Relaxed structures: Pnma SnS(100) on F-43m ScNiSb(110)

3 cells of SnS(100) on 2 of ScNiSb(110), with [001] along [1-10]; the film is strained by +2.1% and −3.1% in the plane and +0.7% along its normal. The learned potential PET-MAD placed the film on the substrate, for up to three pairs of terminations. DFT then relaxed up to 6 Å on each side of the interface, with the rest of the substrate held and the rest of the film rigid, and the same atoms of each slab alone.

The interface (22 Ni, 24 S, 22 Sb, 22 Sc and 24 Sn atoms), relaxed in r2SCAN+rVV10:
114
Lattice="4.2891 0 0 0 12.1315 0 0 0 57.6" pbc="T T F"
Sb 0 3.015 6.835
Sb 0 9.081 6.835
Sc 0.001 6.031 7.037
Sc 0.001 12.096 7.037
Ni 2.144 4.454 7.137
Ni 2.144 10.52 7.137
Sb 2.144 0.01 9.117
Ni 0 1.508 9.132
Sc 2.147 3.027 9.087
Sb 2.144 6.076 9.117
Ni 0 7.574 9.132
Sc 2.147 9.093 9.087
Sb 4.288 3.034 11.25
Sb 4.288 9.1 11.25
Sc 0.002 0.001 11.252
Ni 2.144 4.547 11.252
Sc 0.002 6.067 11.252
Ni 2.144 10.612 11.252
Sb 2.145 0 13.378
Ni 0 1.516 13.378
Sc 2.145 3.033 13.378
Sb 2.145 6.066 13.378
Ni 0 7.582 13.378
Sc 2.145 9.099 13.378
Sc 0 0 15.522
Sb 0 3.033 15.522
Ni 2.145 4.549 15.522
Sc 0 6.066 15.522
Sb 0 9.099 15.522
Ni 2.145 10.615 15.522
Sb 2.145 0 17.667
Ni 0 1.516 17.667
Sc 2.145 3.033 17.667
Sb 2.145 6.066 17.667
Ni 0 7.582 17.667
Sc 2.145 9.099 17.667
Sc 0 0 19.812
Sb 0 3.033 19.812
Ni 2.145 4.549 19.812
Sc 0 6.066 19.812
Sb 0 9.099 19.812
Ni 2.145 10.615 19.812
Sb 2.145 0 21.956
Ni 0 1.516 21.956
Sc 2.145 3.033 21.956
Sb 2.145 6.066 21.956
Ni 0 7.582 21.956
Sc 2.145 9.099 21.956
Sb 0.004 3.017 24.064
Ni 2.149 4.554 24.091
Sc 0.006 6.049 24.122
Sb 0 9.076 24.105
Ni 2.144 10.602 24.108
Sc 4.288 12.094 24.103
Sc 2.153 2.976 26.134
Ni 4.287 1.432 26.185
Ni 0.01 7.547 26.242
Sb 2.162 6.097 26.282
Sc 2.14 9.1 26.265
Sb 2.14 12.105 26.298
Sb 0.031 3.077 28.154
Ni 2.174 4.474 28.22
Sb 4.265 9.088 28.358
Ni 2.11 10.648 28.433
Sc 0.001 0.08 28.53
Sc 0.046 6.043 28.554
Sn 2.322 3.447 30.687
Sn 2.229 7.506 30.909
Sn 2.26 11.149 30.886
S 3.967 1.06 31.036
S 4.058 5.472 31.182
S 4.032 9.309 31.58
S 1.841 11.353 33.414
S 1.868 3.238 33.459
S 1.895 7.296 33.59
Sn 0.146 1.257 33.717
Sn 0.246 5.274 33.866
Sn 0.198 9.3 34.075
Sn 3.439 3.258 36.593
Sn 3.439 7.302 36.593
Sn 3.439 11.346 36.593
S 1.73 1.227 36.94
S 1.73 5.271 36.94
S 1.73 9.315 36.94
S 3.874 3.25 39.183
S 3.874 7.294 39.183
S 3.874 11.338 39.183
Sn 1.29 1.235 39.531
Sn 1.29 5.279 39.531
Sn 1.29 9.323 39.531
Sn 2.292 3.266 42.215
Sn 2.292 7.31 42.215
Sn 2.292 11.354 42.215
S 3.997 1.251 42.563
S 3.997 5.295 42.563
S 3.997 9.339 42.563
S 1.854 3.273 44.802
S 1.854 7.317 44.802
S 1.854 11.361 44.802
Sn 0.148 1.241 45.151
Sn 0.148 5.285 45.151
Sn 0.148 9.329 45.151
Sn 3.536 3.268 47.884
Sn 3.536 7.311 47.884
Sn 3.536 11.355 47.884
S 1.811 1.247 48.219
S 1.811 5.291 48.219
S 1.811 9.335 48.219
S 3.967 3.27 50.434
S 3.967 7.313 50.434
S 3.967 11.357 50.434
Sn 1.412 1.247 50.784
Sn 1.412 5.29 50.784
Sn 1.412 9.334 50.784

The strained slab of Pnma SnS(100) alone (24 S and 24 Sn atoms), relaxed in r2SCAN+rVV10:
48
Lattice="4.2891 0 0 0 12.1315 0 0 0 33.6" pbc="T T F"
Sn 2.224 3.179 6.897
Sn 2.224 7.223 6.897
Sn 2.224 11.267 6.897
S 3.954 1.158 7.251
S 3.954 5.201 7.251
S 3.954 9.245 7.251
S 1.816 3.18 9.45
S 1.816 7.224 9.45
S 1.816 11.267 9.45
Sn 0.094 1.159 9.808
Sn 0.094 5.202 9.808
Sn 0.094 9.246 9.808
Sn 3.465 3.185 12.521
Sn 3.465 7.229 12.521
Sn 3.465 11.273 12.521
S 1.756 1.154 12.867
S 1.756 5.198 12.867
S 1.756 9.242 12.867
S 3.901 3.177 15.111
S 3.901 7.221 15.111
S 3.901 11.265 15.111
Sn 1.317 1.162 15.459
Sn 1.317 5.206 15.459
Sn 1.317 9.25 15.459
Sn 2.318 3.193 18.142
Sn 2.318 7.237 18.142
Sn 2.318 11.281 18.142
S 4.024 1.178 18.49
S 4.024 5.222 18.49
S 4.024 9.266 18.49
S 1.88 3.2 20.73
S 1.88 7.244 20.73
S 1.88 11.288 20.73
Sn 0.174 1.168 21.079
Sn 0.174 5.212 21.079
Sn 0.174 9.255 21.079
Sn 3.562 3.195 23.811
Sn 3.562 7.238 23.811
Sn 3.562 11.282 23.811
S 1.837 1.174 24.147
S 1.837 5.218 24.147
S 1.837 9.262 24.147
S 3.993 3.197 26.361
S 3.993 7.24 26.361
S 3.993 11.284 26.361
Sn 1.438 1.174 26.712
Sn 1.438 5.217 26.712
Sn 1.438 9.261 26.712
